Relaxed structures: Zn3NCl2I

In Zn3NCl2I, every Zn atom was replaced by Mg, Co or Cd. Each began in the structure of Zn3NCl2I, and the atoms and the lattice relaxed within its symmetry.

Zn3NCl2I (Pm), relaxed in r2SCAN+rVV10 (our DFT code):
{"group": "Pm", "cell": {"a": 6.176, "b": 3.634, "c": 6.637, "beta": 91.71}, "sites": [["Cl", "1a", 0.6414, 0, 0.0199], ["Cl", "1b", 0.1211, 0.5, 0.1878], ["I", "1b", 0.6252, 0.5, 0.4975], ["N", "1a", 0.1271, 0, 0.7118], ["Zn", "1a", 0.0136, 0, 0.9807], ["Zn", "1a", 0.4382, 0, 0.7279], ["Zn", "1b", 0.0525, 0.5, 0.625]]}

Zn3NCl2I (Pm), relaxed in rVV10 (our DFT code):
{"group": "Pm", "cell": {"a": 6.286, "b": 3.683, "c": 6.699, "beta": 92.03}, "sites": [["Cl", "1a", 0.6432, 0, 0.0218], ["Cl", "1b", 0.1235, 0.5, 0.194], ["I", "1b", 0.623, 0.5, 0.492], ["N", "1a", 0.1273, 0, 0.7125], ["Zn", "1a", 0.0154, 0, 0.9825], ["Zn", "1a", 0.4379, 0, 0.7269], ["Zn", "1b", 0.0488, 0.5, 0.6208]]}

Zn3NCl2I (Pm), relaxed in vdW-DF3-opt2 (Quantum ESPRESSO):
{"group": "Pm", "cell": {"a": 6.206, "b": 3.641, "c": 6.631, "beta": 91.85}, "sites": [["Cl", "1a", 0.6418, 0, 0.0227], ["Cl", "1b", 0.1239, 0.5, 0.1915], ["I", "1b", 0.624, 0.5, 0.4943], ["N", "1a", 0.1271, 0, 0.7112], ["Zn", "1a", 0.0139, 0, 0.9814], ["Zn", "1a", 0.4386, 0, 0.7276], ["Zn", "1b", 0.0499, 0.5, 0.6218]]}

Zn3NCl2I (Pm), relaxed in LDA (SIESTA):
{"group": "Pm", "cell": {"a": 6.137, "b": 3.596, "c": 6.4, "beta": 91.95}, "sites": [["Cl", "1a", 0.6419, 0, 0.0365], ["Cl", "1b", 0.1262, 0.5, 0.1949], ["I", "1b", 0.6231, 0.5, 0.4965], ["N", "1a", 0.1263, 0, 0.7041], ["Zn", "1a", 0.0084, 0, 0.9765], ["Zn", "1a", 0.436, 0, 0.7359], ["Zn", "1b", 0.0571, 0.5, 0.606]]}

Mg3NCl2I (Pm), relaxed in rVV10 (our DFT code) (doubtful: two programs disagree under rVV10):
{"group": "Pm", "cell": {"a": 6.522, "b": 3.773, "c": 6.75, "beta": 92.19}, "sites": [["Cl", "1a", 0.6481, 0, 0.0255], ["Cl", "1b", 0.1145, 0.5, 0.2042], ["I", "1b", 0.6185, 0.5, 0.4916], ["Mg", "1a", 0.0126, 0, 0.9836], ["Mg", "1a", 0.4348, 0, 0.7341], ["Mg", "1b", 0.0615, 0.5, 0.5972], ["N", "1a", 0.1291, 0, 0.7142]]}

Mg3NCl2I (Pm), relaxed in LDA (SIESTA):
{"group": "Pm", "cell": {"a": 6.387, "b": 3.714, "c": 6.65, "beta": 91.74}, "sites": [["Cl", "1a", 0.6428, 0, 0.0368], ["Cl", "1b", 0.1217, 0.5, 0.2021], ["I", "1b", 0.6181, 0.5, 0.4894], ["Mg", "1a", 0.0091, 0, 0.9815], ["Mg", "1a", 0.4371, 0, 0.7378], ["Mg", "1b", 0.0624, 0.5, 0.5926], ["N", "1a", 0.1279, 0, 0.7103]]}

Co3NCl2I (Pm), spin-polarized, relaxed in rVV10 (our DFT code) (doubtful):
{"group": "Pm", "cell": {"a": 5.722, "b": 3.516, "c": 6.528, "beta": 91.96}, "sites": [["Cl", "1a", 0.6376, 0, 0.008], ["Cl", "1b", 0.129, 0.5, 0.2063], ["Co", "1a", 0.0396, 0, 0.9759], ["Co", "1a", 0.4071, 0, 0.72], ["Co", "1b", 0.075, 0.5, 0.6295], ["I", "1b", 0.6362, 0.5, 0.5045], ["N", "1a", 0.0946, 0, 0.7063]]}

Co3NCl2I (Pm), spin-polarized, relaxed in LDA (SIESTA) (doubtful):
{"group": "Pm", "cell": {"a": 5.519, "b": 3.507, "c": 5.835, "beta": 90.58}, "sites": [["Cl", "1a", 0.6453, 0, 0.025], ["Cl", "1b", 0.1342, 0.5, 0.2085], ["Co", "1a", 0.043, 0, 0.9708], ["Co", "1a", 0.4034, 0, 0.7256], ["Co", "1b", 0.0753, 0.5, 0.6309], ["I", "1b", 0.6283, 0.5, 0.518], ["N", "1a", 0.0897, 0, 0.6717]]}

Cd3NCl2I (Pm), relaxed in rVV10 (our DFT code):
{"group": "Pm", "cell": {"a": 6.879, "b": 4.017, "c": 6.961, "beta": 93.17}, "sites": [["Cd", "1a", 0.0037, 0, 0.9789], ["Cd", "1a", 0.4406, 0, 0.738], ["Cd", "1b", 0.0505, 0.5, 0.5843], ["Cl", "1a", 0.6467, 0, 0.0523], ["Cl", "1b", 0.1325, 0.5, 0.2], ["I", "1b", 0.6193, 0.5, 0.4982], ["N", "1a", 0.1257, 0, 0.6989]]}

Cd3NCl2I (Pm), relaxed in vdW-DF3-opt2 (Quantum ESPRESSO):
{"group": "Pm", "cell": {"a": 6.839, "b": 3.99, "c": 6.915, "beta": 93.12}, "sites": [["Cd", "1a", 0.0016, 0, 0.976], ["Cd", "1a", 0.4403, 0, 0.7394], ["Cd", "1b", 0.0538, 0.5, 0.5846], ["Cl", "1a", 0.6466, 0, 0.0521], ["Cl", "1b", 0.1294, 0.5, 0.1974], ["I", "1b", 0.621, 0.5, 0.5035], ["N", "1a", 0.1263, 0, 0.6975]]}
